Relaxed structures from a DFT study of interstitial H in amorphous InGaZnO4 of low density (5.53 g/cm³)

They can include metastable forms and reference structures, such as a clean host or a free molecule. Learned potentials proposed many of the starting structures, and made any amorphous part.

A periodic cell (Ga24HIn24O96Zn24, charge +1), relaxed in r2SCAN:
169
Lattice="13.1425 0 0 0 13.1425 0 0 0 13.1425" pbc="T T T"
O 3.686 0.074 0.054
Zn 5.412 4.369 0.159
O 11.249 1.091 0.313
Zn 7.567 2.113 0.32
Zn 10.201 7.026 0.3
O 5.395 10.755 0.337
O 12.049 7.502 0.351
O 3.611 5.073 0.632
O 11.344 4.341 0.754
Ga 6.616 12.093 0.909
Ga 2.393 8.271 1.026
Ga 8.445 9.682 1.005
In 11.791 9.794 1.023
O 4.221 7.827 1.143
O 7.085 8.371 1.166
O 2.634 10.101 1.161
Zn 2.386 3.597 1.315
O 0.839 13.021 1.264
In 12.903 5.663 1.362
Ga 5.417 9.225 1.432
O 6.234 5.449 1.517
Ga 12.209 0.304 1.648
O 9.998 8.864 1.595
O 8.035 11.287 1.635
In 9.537 4.106 1.831
O 9.169 6.184 1.795
Zn 3.907 0.565 1.895
Ga 4.511 6.135 2.007
O 11.541 11.751 2.026
Ga 7.383 6.759 2.119
O 8.178 2.345 2.163
O 1.465 7.202 2.249
O 5.881 0.017 2.296
O 3.63 2.398 2.28
In 1.499 11.333 2.336
O 0.967 4.282 2.547
O 0.039 9.648 2.573
O 12.144 1.605 2.992
O 11.994 6.754 3.087
O 5.602 9.862 3.147
O 3.306 12.382 3.299
O 3.64 5.087 3.403
In 10.053 7.761 3.351
Ga 0.268 8.001 3.418
O 5.341 6.987 3.479
In 6.947 1.493 3.561
Ga 3.933 3.281 3.815
O 10.272 3.951 3.756
O 7.971 7.465 3.751
In 5.263 11.729 3.875
In 10.384 1.877 4.105
Ga 1.628 5.128 4.109
In 11.814 11.28 4.086
O 0.632 11.983 4.083
In 0.099 2.756 4.299
Zn 6.188 8.52 4.444
O 10.676 9.57 4.399
O 5.567 2.875 4.547
Zn 11.409 5.359 4.554
O 2.308 3.4 4.811
Ga 4.106 6.508 4.81
O 10.816 12.987 4.837
O 6.139 0.162 5.012
O 8.556 1.515 5.04
O 13.137 4.7 5.032
O 2.265 6.548 5.05
In 2.229 12.907 5.063
O 0.223 8.32 5.226
O 10.319 6.83 5.316
Zn 8.356 6.546 5.497
O 4.467 8.172 5.668
O 0.878 1.272 5.792
O 11.581 2.349 5.827
O 5.348 10.818 5.8
O 3.561 1.309 5.902
Zn 9.172 12.872 5.851
In 11.467 8.554 6.02
O 7.988 11.458 6.041
Zn 6.037 4.195 6.116
Ga 5.368 1.398 6.177
O 4.871 5.611 6.242
O 7.262 8.09 6.201
O 7.938 4.855 6.326
Ga 2.232 2.455 6.437
Zn 8.376 2.835 6.429
Zn 8.266 9.657 6.431
Zn 1.464 7.478 6.534
O 2.568 11.533 6.479
In 12.094 0.378 6.614
In 3.711 9.844 6.6
O 12.346 11.375 6.628
Ga 6.4 11.892 6.819
O 6.489 2.563 7.069
In 5.623 7.299 7.3
O 9.909 9.392 7.328
Zn 0.944 10.875 7.366
Zn 11.58 3.251 7.519
O 5.456 0.114 7.611
O 1.976 9.137 7.587
O 10.1 12.982 7.619
O 9.526 3.141 7.983
O 2.177 3.263 7.998
O 11.954 8.006 7.959
Zn 10.852 11.148 7.982
O 1.407 6.668 8.313
O 4.774 8.978 8.315
In 8.257 4.979 8.432
O 12.154 1.438 8.514
O 12.417 4.575 8.518
O 6.949 11.092 8.602
Zn 1.226 4.808 8.686
Ga 10.241 8.099 8.666
O 6.624 6.26 8.754
O 9.866 6.269 8.806
O 1.235 11.775 9.049
H 7.444 11.827 9.021
In 9.709 1.315 9.058
Ga 5.888 0.968 9.187
Ga 0.134 7.69 9.152
O 7.656 0.659 9.546
O 5.035 2.608 9.584
In 2.843 8.746 9.572
O 11.487 10.569 9.648
Zn 3.071 2.753 9.67
Ga 11.33 5.414 9.7
In 5.755 9.972 9.891
Ga 0.087 1.289 9.997
In 2.958 12.351 9.989
O 9.466 8.829 10.105
O 1.981 1.211 10.272
O 7.677 4.143 10.31
O 3.756 7.098 10.313
O 0.87 8.957 10.259
Zn 5.632 6.709 10.36
O 12.307 6.78 10.438
O 4.864 13.131 10.414
O 2.215 4.351 10.533
O 3.874 10.417 10.528
In 0.151 10.973 10.706
Ga 5.96 3.65 10.752
O 6.548 8.381 10.895
O 12.757 2.794 11.047
O 10.459 4.444 10.954
O 9.899 1.498 11.09
Ga 10.289 10.288 11.101
O 9.598 11.97 11.241
O 12.841 13.105 11.241
Zn 8.27 0.158 11.345
Ga 8.277 8.171 11.361
O 5.206 5.159 11.471
Ga 8.802 4.797 11.626
Ga 0.993 3.711 11.799
O 1.945 11.697 11.794
In 2.997 5.946 11.87
Zn 11.01 13.069 11.915
Zn 0.16 7.309 12.018
O 8.8 6.575 12.105
Zn 5.106 0.856 12.161
O 11.847 10.357 12.225
In 11.033 2.889 12.334
O 5.91 2.694 12.419
O 8.952 9.527 12.395
O 1.987 7.734 12.486
In 1.581 0.504 12.556
O 0.821 5.312 12.679
O 6.995 0.286 12.796
Zn 3.542 11.111 12.79
O 1.754 2.536 12.978
O 8.814 3.572 13.007

A periodic cell (Ga24HIn24O96Zn24, charge +1), relaxed in HSE06:
169
Lattice="13.1425 0 0 0 13.1425 0 0 0 13.1425" pbc="T T T"
O 3.679 0.092 0.08
Zn 5.4 4.4 0.126
O 11.259 1.1 0.326
Zn 7.545 2.124 0.319
Zn 10.167 7.043 0.29
O 12.023 7.467 0.368
O 5.384 10.764 0.356
O 3.604 5.1 0.607
O 11.338 4.304 0.761
Ga 6.612 12.101 0.915
Ga 2.377 8.277 1.033
Ga 8.448 9.671 0.999
In 11.776 9.807 1.04
O 4.207 7.852 1.16
O 7.08 8.379 1.177
O 2.604 10.107 1.191
Zn 2.384 3.61 1.297
O 0.836 13.015 1.271
In 12.875 5.642 1.356
Ga 5.417 9.235 1.445
O 6.223 5.469 1.493
O 10 8.887 1.635
O 8.041 11.284 1.592
Ga 12.214 0.318 1.661
In 9.53 4.097 1.819
O 9.156 6.17 1.775
Zn 3.905 0.578 1.923
Ga 4.508 6.151 1.989
O 11.553 11.763 2.044
Ga 7.382 6.758 2.111
O 8.131 2.382 2.159
O 5.886 0.016 2.309
O 3.63 2.416 2.267
O 1.46 7.217 2.261
In 1.474 11.335 2.355
O 0.97 4.301 2.529
O 0.025 9.645 2.565
O 12.159 1.6 3.022
O 11.979 6.75 3.08
O 5.62 9.891 3.147
O 3.3 12.389 3.321
O 3.643 5.1 3.382
In 10.057 7.766 3.357
Ga 0.249 8 3.408
O 5.347 6.989 3.463
In 6.952 1.504 3.565
O 10.267 3.934 3.738
O 7.987 7.452 3.737
Ga 3.939 3.3 3.792
In 5.256 11.745 3.882
In 10.411 1.883 4.137
Ga 1.631 5.127 4.092
In 11.805 11.291 4.095
O 0.633 11.956 4.107
In 0.116 2.747 4.315
Zn 6.189 8.523 4.424
O 10.702 9.569 4.417
O 5.564 2.883 4.522
Zn 11.409 5.346 4.528
O 2.317 3.397 4.793
Ga 4.106 6.519 4.791
O 10.826 12.989 4.856
O 6.145 0.175 5.003
O 8.571 1.524 5.028
O 13.141 4.688 5.004
O 2.274 6.529 5.049
In 2.226 12.896 5.079
O 0.208 8.292 5.218
O 10.326 6.827 5.308
Zn 8.364 6.55 5.488
O 4.473 8.184 5.639
O 0.896 1.274 5.785
O 11.603 2.345 5.843
O 5.335 10.844 5.801
O 3.569 1.3 5.908
Zn 9.176 12.883 5.864
In 11.471 8.527 6.022
Zn 6.045 4.202 6.079
O 7.988 11.468 6.055
Ga 5.373 1.396 6.177
O 4.891 5.629 6.212
O 7.273 8.104 6.178
O 7.945 4.864 6.334
Ga 2.252 2.458 6.423
Zn 8.369 2.843 6.427
Zn 8.289 9.666 6.426
Zn 1.467 7.471 6.524
O 2.584 11.525 6.479
In 12.099 0.383 6.632
In 3.722 9.836 6.589
O 12.365 11.411 6.665
Ga 6.399 11.891 6.822
O 6.485 2.577 7.04
In 5.645 7.297 7.26
O 9.925 9.388 7.324
Zn 0.968 10.887 7.388
O 5.486 0.127 7.612
Zn 11.578 3.223 7.562
O 1.997 9.131 7.566
O 10.099 13.001 7.635
O 9.515 3.129 7.991
O 2.198 3.277 7.974
O 11.953 8.024 7.97
Zn 10.874 11.152 7.995
O 1.396 6.671 8.309
O 4.787 8.937 8.278
In 8.252 4.993 8.429
O 12.184 1.429 8.516
O 12.412 4.579 8.524
O 6.925 11.093 8.605
Zn 1.224 4.806 8.674
O 6.623 6.269 8.73
Ga 10.24 8.101 8.664
O 9.863 6.272 8.808
H 7.399 11.831 9.031
In 9.668 1.318 9.06
O 1.235 11.783 9.074
Ga 5.879 0.952 9.206
Ga 0.131 7.687 9.157
In 2.836 8.744 9.538
O 7.647 0.63 9.568
O 5.042 2.599 9.578
Zn 3.067 2.756 9.656
Ga 11.328 5.416 9.704
O 11.475 10.628 9.691
In 5.742 9.932 9.851
Ga 0.092 1.272 10.011
In 2.954 12.348 10.006
O 9.468 8.845 10.094
O 0.877 8.969 10.228
O 1.98 1.21 10.273
O 7.676 4.145 10.292
Zn 5.615 6.713 10.334
O 3.742 7.128 10.335
O 4.841 0.001 10.425
O 12.302 6.783 10.437
O 3.867 10.421 10.412
O 2.207 4.355 10.536
Ga 5.96 3.651 10.737
In 0.163 10.967 10.719
O 10.465 4.426 10.945
O 6.561 8.385 10.873
O 9.917 1.462 11.076
O 12.757 2.775 11.06
Ga 10.308 10.272 11.136
Ga 8.285 8.15 11.331
O 12.857 13.094 11.264
Zn 8.278 0.123 11.36
O 5.197 5.157 11.434
O 9.585 11.92 11.413
Ga 8.809 4.775 11.612
Ga 0.991 3.7 11.795
O 1.968 11.701 11.806
In 2.973 5.958 11.86
Zn 11.023 13.061 11.937
Zn 0.131 7.286 12.042
O 8.796 6.552 12.066
Zn 5.098 0.864 12.17
O 11.884 10.303 12.238
In 11.032 2.874 12.329
O 5.904 2.71 12.407
O 9.018 9.42 12.423
O 1.958 7.722 12.505
In 1.579 0.502 12.568
O 0.803 5.294 12.681
O 6.981 0.291 12.802
Zn 3.525 11.157 12.874
O 1.752 2.527 12.97
O 8.825 3.553 12.99

A periodic cell (Ga24HIn24O96Zn24, charge -1), relaxed in r2SCAN:
169
Lattice="13.1425 0 0 0 13.1425 0 0 0 13.1425" pbc="T T T"
O 3.666 0.06 0.046
Zn 7.673 1.994 0.173
Zn 5.444 4.338 0.163
O 11.207 1.123 0.329
Zn 10.196 7.002 0.305
O 12.045 7.486 0.335
O 5.346 10.729 0.404
O 3.628 5.046 0.638
O 11.351 4.349 0.771
Ga 6.586 12.073 0.896
Ga 2.371 8.265 1.045
Ga 8.413 9.665 1.001
In 11.763 9.795 1.031
O 4.197 7.811 1.178
O 7.062 8.35 1.182
O 2.626 10.09 1.156
Zn 2.392 3.582 1.327
O 0.816 13.017 1.264
In 12.914 5.668 1.357
O 6.231 5.43 1.536
Ga 5.396 9.207 1.485
Ga 12.183 0.308 1.628
O 9.973 8.837 1.572
O 8.005 11.268 1.637
In 9.524 4.069 1.813
O 9.156 6.156 1.807
Zn 3.907 0.551 1.888
Ga 4.513 6.12 2.018
O 11.526 11.751 2.032
O 8.189 2.308 2.083
Ga 7.374 6.745 2.146
O 5.865 0.021 2.258
O 3.619 2.381 2.304
O 1.441 7.184 2.259
In 1.506 11.336 2.329
O 0.971 4.273 2.543
O 0.061 9.634 2.524
O 12.148 1.578 3.01
O 11.976 6.748 3.075
O 5.614 9.849 3.189
In 10.039 7.75 3.349
O 3.304 12.369 3.296
O 3.627 5.096 3.399
Ga 0.236 8.005 3.417
In 6.941 1.543 3.504
O 5.35 6.992 3.489
O 10.273 3.935 3.741
Ga 3.942 3.292 3.821
O 7.971 7.462 3.766
In 5.302 11.746 3.868
In 10.388 1.864 4.123
Ga 1.632 5.129 4.102
In 11.817 11.297 4.095
O 0.65 11.939 4.1
In 0.099 2.746 4.315
O 10.757 9.541 4.325
O 5.603 2.96 4.498
Zn 6.216 8.531 4.496
Zn 11.395 5.351 4.55
O 2.321 3.409 4.825
Ga 4.106 6.536 4.819
O 6.122 0.241 4.91
O 10.794 12.974 4.861
O 8.548 1.52 5.015
O 13.134 4.704 5.011
O 2.261 6.56 5.035
In 2.258 12.871 5.08
O 0.2 8.317 5.222
O 10.319 6.831 5.319
Zn 8.354 6.59 5.548
O 4.443 8.2 5.683
O 0.897 1.254 5.76
O 11.587 2.343 5.836
O 5.197 10.94 5.794
Zn 9.106 12.813 5.831
O 3.589 1.3 5.912
O 7.915 11.403 5.871
In 11.435 8.584 6.021
Zn 6.041 4.211 6.096
Ga 5.404 1.349 6.183
O 4.858 5.62 6.24
O 7.23 8.079 6.241
O 7.953 4.851 6.313
Ga 2.242 2.432 6.434
Zn 8.374 2.825 6.415
Zn 1.455 7.483 6.52
In 12.074 0.362 6.622
O 12.295 11.353 6.63
O 2.503 11.543 6.558
In 3.681 9.855 6.664
Zn 8.071 9.706 6.88
Ga 6.415 11.762 6.892
O 6.483 2.567 7.046
In 5.581 7.311 7.336
O 9.897 9.384 7.347
Zn 0.882 10.851 7.402
O 5.534 0.085 7.61
Zn 11.537 3.16 7.602
O 1.917 9.123 7.622
O 10.039 13.001 7.627
O 11.98 8.025 7.947
O 9.487 3.097 8.001
O 2.173 3.23 7.999
Zn 10.79 11.171 8.001
O 1.396 6.62 8.268
O 6.992 10.669 8.266
In 8.255 4.974 8.42
O 4.693 8.947 8.376
O 12.265 1.413 8.456
O 12.398 4.55 8.507
Zn 1.209 4.772 8.677
O 6.567 6.173 8.73
Ga 10.282 8.113 8.687
O 9.872 6.278 8.779
In 9.516 1.256 9.127
Ga 0.192 7.712 9.115
O 1.17 11.781 9.071
Ga 5.839 0.998 9.176
O 5.026 2.666 9.536
In 2.889 8.778 9.642
O 11.475 10.547 9.637
O 7.551 0.788 9.737
Zn 3.067 2.72 9.678
Ga 11.345 5.439 9.676
In 5.879 10.078 9.897
Ga 0.053 1.268 10.015
In 2.914 12.329 9.989
O 9.502 8.789 10.148
O 1.954 1.196 10.302
O 7.699 4.151 10.31
O 3.72 7.058 10.327
O 0.886 8.956 10.281
O 4.75 0.091 10.385
Zn 5.61 6.688 10.353
O 12.346 6.798 10.395
O 2.239 4.337 10.53
O 3.902 10.451 10.535
Ga 5.979 3.64 10.742
In 0.111 10.976 10.732
O 6.54 8.315 10.829
O 10.146 1.619 10.988
O 12.798 2.819 11.028
O 10.502 4.561 11.007
Ga 10.263 10.302 11.092
H 6.768 11.185 11.088
O 9.579 12.006 11.127
Zn 7.756 12.511 11.088
O 12.798 13.104 11.28
Ga 8.24 8.175 11.366
O 5.223 5.139 11.487
Ga 8.811 4.816 11.625
Ga 1.033 3.699 11.798
O 1.911 11.669 11.808
Zn 10.887 0.026 11.88
In 2.999 5.927 11.891
Zn 0.159 7.327 11.994
O 8.772 6.587 12.139
Zn 5.1 0.848 12.162
O 11.805 10.334 12.227
In 11.085 2.943 12.312
O 5.933 2.673 12.402
O 8.899 9.562 12.385
O 1.983 7.724 12.506
In 1.568 0.489 12.551
O 0.838 5.301 12.676
Zn 3.546 11.075 12.75
O 6.972 0.215 12.751
O 1.756 2.521 12.996
O 8.832 3.555 12.973

A periodic cell (Ga24HIn24O96Zn24, charge -1), relaxed in HSE06:
169
Lattice="13.1425 0 0 0 13.1425 0 0 0 13.1425" pbc="T T T"
O 3.655 0.072 0.074
Zn 5.431 4.365 0.134
Zn 7.647 2.001 0.184
O 11.215 1.126 0.328
Zn 10.174 6.993 0.309
O 12.023 7.449 0.348
O 5.333 10.735 0.427
O 3.621 5.07 0.613
O 11.345 4.322 0.771
Ga 6.577 12.075 0.917
Ga 8.406 9.656 0.997
In 11.739 9.818 1.046
Ga 2.35 8.269 1.056
O 4.178 7.835 1.198
O 7.053 8.355 1.196
O 2.594 10.095 1.191
Zn 2.388 3.594 1.309
O 0.804 13.006 1.263
In 12.894 5.651 1.352
O 6.219 5.449 1.515
Ga 5.392 9.214 1.505
Ga 12.179 0.319 1.634
O 9.97 8.85 1.593
O 8.007 11.263 1.613
In 9.52 4.059 1.802
O 9.139 6.138 1.799
Zn 3.903 0.563 1.917
Ga 4.51 6.136 2.001
O 11.523 11.764 2.05
O 8.153 2.333 2.082
Ga 7.369 6.744 2.144
O 5.863 0.019 2.279
O 3.614 2.399 2.291
O 1.423 7.197 2.269
In 1.477 11.339 2.346
O 0.972 4.29 2.529
O 0.038 9.634 2.512
O 12.154 1.577 3.028
O 11.955 6.748 3.067
O 5.626 9.88 3.195
O 3.292 12.377 3.317
O 3.626 5.115 3.377
In 10.039 7.762 3.354
Ga 0.209 8.008 3.406
In 6.942 1.557 3.514
O 5.359 6.997 3.473
O 10.271 3.917 3.723
Ga 3.951 3.318 3.793
O 7.984 7.456 3.755
In 5.288 11.763 3.885
Ga 1.635 5.131 4.086
In 11.803 11.309 4.104
O 0.64 11.923 4.114
In 10.408 1.87 4.151
In 0.11 2.742 4.32
O 10.776 9.542 4.342
O 5.611 2.99 4.451
Zn 11.394 5.343 4.522
Zn 6.221 8.535 4.482
O 2.337 3.413 4.808
Ga 4.107 6.55 4.8
O 6.12 0.259 4.907
O 10.803 12.978 4.878
O 8.562 1.53 5.008
O 13.137 4.692 4.982
O 2.27 6.548 5.032
In 2.247 12.866 5.091
O 0.181 8.293 5.214
O 10.322 6.831 5.308
Zn 8.36 6.592 5.539
O 0.916 1.267 5.741
O 4.454 8.213 5.654
O 11.605 2.34 5.845
O 5.195 10.962 5.804
O 3.595 1.291 5.924
O 7.924 11.421 5.898
Zn 9.115 12.831 5.851
In 11.432 8.556 6.022
Zn 6.046 4.218 6.051
Ga 5.404 1.333 6.202
O 4.875 5.638 6.209
O 7.241 8.085 6.229
O 7.957 4.859 6.321
Ga 2.262 2.441 6.416
Zn 8.363 2.834 6.415
Zn 1.455 7.479 6.509
O 2.518 11.528 6.538
In 12.081 0.37 6.635
In 3.698 9.848 6.655
O 12.315 11.391 6.662
Zn 8.086 9.71 6.882
Ga 6.42 11.753 6.908
O 6.471 2.579 7.012
In 5.599 7.307 7.303
O 9.911 9.379 7.349
Zn 0.909 10.86 7.416
O 5.566 0.086 7.626
Zn 11.538 3.139 7.632
O 1.942 9.119 7.598
O 10.048 13.022 7.649
O 9.476 3.089 8.005
O 2.193 3.245 7.976
O 11.981 8.035 7.953
Zn 10.817 11.176 8.012
O 1.386 6.623 8.263
O 4.703 8.906 8.346
O 6.982 10.647 8.267
O 12.324 1.414 8.445
In 8.249 4.987 8.418
O 12.391 4.552 8.512
Zn 1.206 4.771 8.662
O 6.561 6.172 8.707
Ga 10.286 8.111 8.688
O 9.869 6.278 8.779
In 9.481 1.267 9.13
Ga 0.191 7.708 9.119
O 1.183 11.779 9.091
Ga 5.834 0.974 9.208
O 5.034 2.648 9.539
In 2.891 8.775 9.6
Zn 3.064 2.726 9.662
Ga 11.342 5.441 9.678
O 11.477 10.576 9.668
O 7.549 0.771 9.758
In 5.872 10.053 9.883
Ga 0.066 1.257 10.023
In 2.916 12.322 10.009
O 9.521 8.786 10.154
O 1.962 1.193 10.305
O 7.7 4.155 10.298
Zn 5.593 6.69 10.329
O 0.901 8.964 10.25
O 4.739 0.088 10.406
O 12.345 6.798 10.392
O 3.706 7.082 10.352
O 3.898 10.451 10.429
O 2.233 4.339 10.533
Ga 5.982 3.637 10.732
In 0.126 10.966 10.737
O 6.555 8.305 10.804
O 10.192 1.604 10.954
O 12.803 2.802 11.039
O 10.506 4.551 11.003
Ga 10.276 10.291 11.115
H 6.747 11.157 11.087
Zn 7.758 12.492 11.118
O 9.573 11.978 11.21
Ga 8.249 8.16 11.35
O 12.821 13.091 11.288
O 5.218 5.133 11.455
Ga 8.817 4.799 11.617
Ga 1.036 3.687 11.795
O 1.932 11.669 11.819
Zn 10.904 0.021 11.876
In 2.974 5.939 11.885
Zn 0.132 7.302 12.014
O 8.771 6.57 12.117
Zn 5.091 0.851 12.179
O 11.828 10.304 12.241
In 11.086 2.931 12.304
O 5.931 2.684 12.395
O 8.92 9.512 12.396
O 1.953 7.713 12.527
In 1.563 0.484 12.559
O 0.828 5.282 12.68
O 6.952 0.21 12.768
Zn 3.524 11.118 12.838
O 1.754 2.509 12.99
O 8.842 3.539 12.961

A periodic cell (Ga24HIn24O96Zn24, charge +1), relaxed in r2SCAN:
169
Lattice="13.1425 0 0 0 13.1425 0 0 0 13.1425" pbc="T T T"
O 3.699 0.063 0.001
Zn 7.659 2.023 0.228
Zn 5.417 4.326 0.225
O 11.265 1.1 0.333
Zn 10.24 7.027 0.3
O 5.394 10.719 0.319
O 12.085 7.51 0.351
O 11.371 4.356 0.724
O 3.62 5.049 0.683
Ga 6.62 12.073 0.853
Ga 8.448 9.667 1.004
In 11.795 9.799 1.022
Ga 2.405 8.259 1.056
O 4.229 7.814 1.205
O 7.084 8.363 1.196
O 2.654 10.089 1.162
Zn 2.397 3.562 1.344
O 0.856 13.009 1.275
In 12.936 5.672 1.351
Ga 5.418 9.23 1.462
Ga 12.224 0.29 1.648
O 6.245 5.426 1.565
O 10.007 8.854 1.592
O 8.023 11.271 1.622
In 9.568 4.091 1.801
O 9.191 6.171 1.785
Zn 3.93 0.517 1.868
O 11.541 11.744 2.034
O 8.237 2.299 2.099
Ga 4.517 6.115 2.055
Ga 7.411 6.741 2.108
O 5.883 0.001 2.22
O 3.643 2.355 2.311
O 1.472 7.179 2.27
In 1.51 11.312 2.341
O 0.063 9.629 2.548
O 0.964 4.267 2.553
O 12.151 1.56 3.019
O 11.995 6.747 3.082
O 5.61 9.866 3.192
In 10.06 7.758 3.347
O 3.329 12.344 3.309
O 3.632 5.062 3.443
Ga 0.265 7.997 3.421
In 6.96 1.507 3.458
O 5.331 6.953 3.538
O 10.266 3.928 3.74
O 7.976 7.452 3.746
Ga 3.91 3.247 3.85
In 5.298 11.725 3.951
In 10.37 1.842 4.087
Ga 1.618 5.123 4.118
In 11.78 11.306 4.106
O 0.617 11.968 4.077
In 0.095 2.749 4.296
Zn 6.19 8.487 4.444
O 10.67 9.571 4.386
Zn 11.398 5.351 4.531
O 5.579 2.889 4.578
O 2.276 3.394 4.824
Ga 4.078 6.51 4.85
O 6.2 0.206 4.869
O 10.709 12.969 4.858
O 8.53 1.571 5.042
O 13.117 4.694 5.034
In 2.218 12.889 5.047
O 2.241 6.544 5.073
O 0.209 8.326 5.229
O 10.319 6.824 5.314
Zn 8.36 6.567 5.497
O 4.452 8.197 5.68
O 0.869 1.251 5.802
O 3.564 1.32 5.793
O 11.574 2.347 5.809
Zn 9.063 12.926 5.929
Ga 5.384 1.355 6.036
In 11.453 8.567 6.02
O 5.358 10.927 5.967
Zn 6.031 4.22 6.084
O 7.251 8.1 6.2
O 7.903 4.875 6.319
O 4.834 5.608 6.288
Ga 2.23 2.423 6.435
Zn 8.465 2.935 6.368
Zn 1.455 7.503 6.547
Zn 8.208 9.691 6.454
O 2.537 11.547 6.503
O 7.941 11.527 6.45
In 12.066 0.386 6.618
In 3.713 9.869 6.641
O 12.3 11.38 6.613
O 6.491 2.553 7.09
In 5.602 7.307 7.307
O 9.888 9.399 7.301
Ga 6.33 11.792 7.299
Zn 11.66 3.318 7.449
Zn 0.901 10.871 7.351
O 5.448 0.256 7.584
O 1.957 9.154 7.603
O 10.123 13.067 7.638
O 9.574 3.256 7.938
O 2.196 3.247 7.989
O 11.947 8.048 7.969
Zn 10.78 11.186 7.974
O 1.42 6.688 8.335
In 8.273 5.027 8.438
O 4.727 8.924 8.359
O 12.19 1.497 8.5
O 12.459 4.619 8.495
Ga 6.158 1.523 8.721
Zn 1.275 4.816 8.703
Ga 10.229 8.143 8.668
O 6.636 6.29 8.752
O 9.884 6.303 8.8
O 1.153 11.773 9.042
In 9.823 1.46 9.051
O 6.539 11.399 9.087
Ga 0.113 7.685 9.158
O 7.712 1.105 9.523
O 5.034 2.715 9.595
In 2.808 8.703 9.593
O 11.406 10.583 9.644
Zn 3.071 2.729 9.667
Ga 11.342 5.42 9.679
Ga 0.091 1.28 10.002
In 5.73 9.823 10.001
In 2.889 12.293 9.982
H 5.483 12.519 9.964
O 9.37 8.854 10.07
O 4.818 0.024 10.325
O 1.995 1.177 10.27
O 7.664 4.197 10.316
O 3.743 7.064 10.335
O 0.832 8.945 10.291
Zn 5.613 6.636 10.362
O 2.241 4.336 10.533
O 12.301 6.776 10.452
O 3.82 10.377 10.589
In 0.083 10.973 10.709
Ga 5.978 3.663 10.824
O 10.471 4.401 10.89
O 12.796 2.8 11.04
O 6.513 8.258 11.022
Zn 8.175 0.076 11.08
O 9.979 1.494 11.078
Ga 10.218 10.297 11.102
O 12.807 13.109 11.242
O 9.527 11.964 11.346
Ga 8.274 8.12 11.369
O 5.2 5.15 11.548
Ga 8.843 4.779 11.612
Ga 1.025 3.706 11.806
O 1.89 11.682 11.799
In 3.008 5.929 11.915
Zn 10.962 13.076 11.938
Zn 0.186 7.359 12.004
Zn 5.144 0.837 12.133
O 8.867 6.548 12.1
O 11.798 10.35 12.217
In 11.075 2.882 12.318
O 5.935 2.672 12.45
O 8.954 9.472 12.401
O 2.015 7.736 12.51
In 1.583 0.491 12.56
O 7.01 0.229 12.685
O 0.864 5.312 12.677
Zn 3.524 11.049 12.739
O 1.77 2.522 12.988
O 8.85 3.545 12.98
